Relaxed structures from a DFT study of the Σ37 (43-70)[0001] symmetric tilt grain boundary in hcp Ru

They can include metastable forms and reference structures, such as a clean host or a free molecule. Learned potentials proposed many of the starting structures, and made any amorphous part.

The cleaved cell (Ru138, net moment 3.3 μB), relaxed in r2SCAN under constraints:
138
Lattice="4.2623 0 0 0 16.4484 0 0 0 39.8153" pbc="T T F"
Ru 1.066 13.234 6.385
Ru 3.197 11.661 6.513
Ru 1.066 15.57 7.484
Ru 3.197 14.087 7.576
Ru 1.066 11.016 7.826
Ru 3.197 9.515 7.952
Ru 1.066 6.435 8.101
Ru 3.197 4.841 8.179
Ru 1.066 1.547 8.451
Ru 3.197 0.063 8.671
Ru 1.066 13.414 8.962
Ru 3.197 11.89 9.092
Ru 3.197 7.276 9.33
Ru 1.066 8.799 9.292
Ru 1.066 4.085 9.457
Ru 3.197 2.575 9.596
Ru 1.066 15.863 10.08
Ru 3.197 14.325 10.263
Ru 1.066 11.239 10.531
Ru 3.197 9.695 10.596
Ru 1.066 6.563 10.694
Ru 3.197 5 10.753
Ru 1.066 1.871 11.021
Ru 3.197 0.297 11.351
Ru 1.066 13.664 11.716
Ru 3.197 12.125 11.849
Ru 3.197 7.448 12.014
Ru 1.066 9 11.998
Ru 1.066 4.296 12.135
Ru 3.197 2.768 12.236
Ru 1.066 16.1 12.76
Ru 3.197 14.561 13.039
Ru 3.197 9.891 13.3
Ru 1.066 11.46 13.258
Ru 3.197 5.193 13.429
Ru 1.066 6.763 13.387
Ru 1.066 2.101 13.633
Ru 3.197 0.525 14.106
Ru 1.066 13.895 14.489
Ru 3.197 12.335 14.581
Ru 3.197 7.65 14.691
Ru 1.066 9.202 14.673
Ru 1.066 4.506 14.793
Ru 3.197 3.004 14.852
Ru 1.066 16.232 15.684
Ru 3.197 14.77 15.805
Ru 3.197 10.055 15.994
Ru 1.066 11.617 15.967
Ru 3.197 5.383 16.075
Ru 1.066 6.936 16.051
Ru 1.066 2.242 16.205
Ru 3.197 0.609 17.234
Ru 1.066 14.028 17.249
Ru 3.197 12.447 17.316
Ru 3.197 3.159 17.431
Ru 1.066 4.664 17.412
Ru 3.197 7.773 17.369
Ru 1.066 9.328 17.364
Ru 1.066 2.22 18.71
Ru 3.197 5.461 18.71
Ru 1.066 7.008 18.71
Ru 3.197 10.126 18.71
Ru 1.066 11.692 18.71
Ru 3.197 14.788 18.71
Ru 1.066 16.185 18.71
Ru 3.197 3.159 19.989
Ru 1.066 4.664 20.009
Ru 3.197 7.773 20.051
Ru 1.066 9.328 20.056
Ru 3.197 12.447 20.105
Ru 3.197 0.609 20.186
Ru 1.066 14.028 20.171
Ru 1.066 2.242 21.215
Ru 3.197 5.383 21.345
Ru 1.066 6.936 21.369
Ru 3.197 10.055 21.426
Ru 1.066 11.617 21.453
Ru 3.197 14.77 21.616
Ru 1.066 16.232 21.736
Ru 3.197 3.004 22.568
Ru 1.066 4.506 22.627
Ru 3.197 7.65 22.729
Ru 1.066 9.202 22.747
Ru 3.197 12.335 22.839
Ru 1.066 13.895 22.931
Ru 3.197 0.525 23.314
Ru 1.066 2.101 23.788
Ru 3.197 5.193 23.991
Ru 1.066 6.763 24.033
Ru 3.197 9.891 24.121
Ru 1.066 11.46 24.162
Ru 3.197 14.561 24.381
Ru 1.066 16.1 24.661
Ru 3.197 2.768 25.184
Ru 1.066 4.296 25.285
Ru 3.197 7.448 25.406
Ru 1.066 9 25.422
Ru 3.197 12.112 25.618
Ru 1.066 13.663 25.738
Ru 3.197 0.287 26.089
Ru 1.066 1.848 26.377
Ru 3.197 5.009 26.637
Ru 1.066 6.57 26.718
Ru 3.197 9.68 26.85
Ru 1.066 11.231 26.932
Ru 3.197 14.312 27.174
Ru 1.066 15.859 27.392
Ru 3.197 2.534 27.77
Ru 1.066 4.099 27.905
Ru 3.197 7.236 28.101
Ru 1.066 8.795 28.152
Ru 3.197 11.889 28.361
Ru 1.066 13.421 28.468
Ru 3.197 0.095 28.802
Ru 1.066 1.627 29.023
Ru 3.197 4.771 29.298
Ru 1.066 6.337 29.389
Ru 3.197 9.479 29.568
Ru 1.066 11.03 29.689
Ru 3.197 14.087 29.864
Ru 1.066 15.627 30.099
Ru 3.197 2.305 30.417
Ru 1.066 3.833 30.601
Ru 3.197 7.035 30.804
Ru 1.066 8.592 30.876
Ru 3.197 11.695 31.075
Ru 1.066 13.226 31.185
Ru 3.197 16.239 31.578
Ru 1.066 1.377 31.666
Ru 3.197 4.561 31.968
Ru 1.066 6.101 32.072
Ru 3.197 9.259 32.251
Ru 1.066 10.76 32.319
Ru 3.197 14.067 32.425
Ru 3.197 2.075 32.966
Ru 1.066 3.666 33.17
Ru 3.197 6.791 33.39
Ru 1.066 8.387 33.431
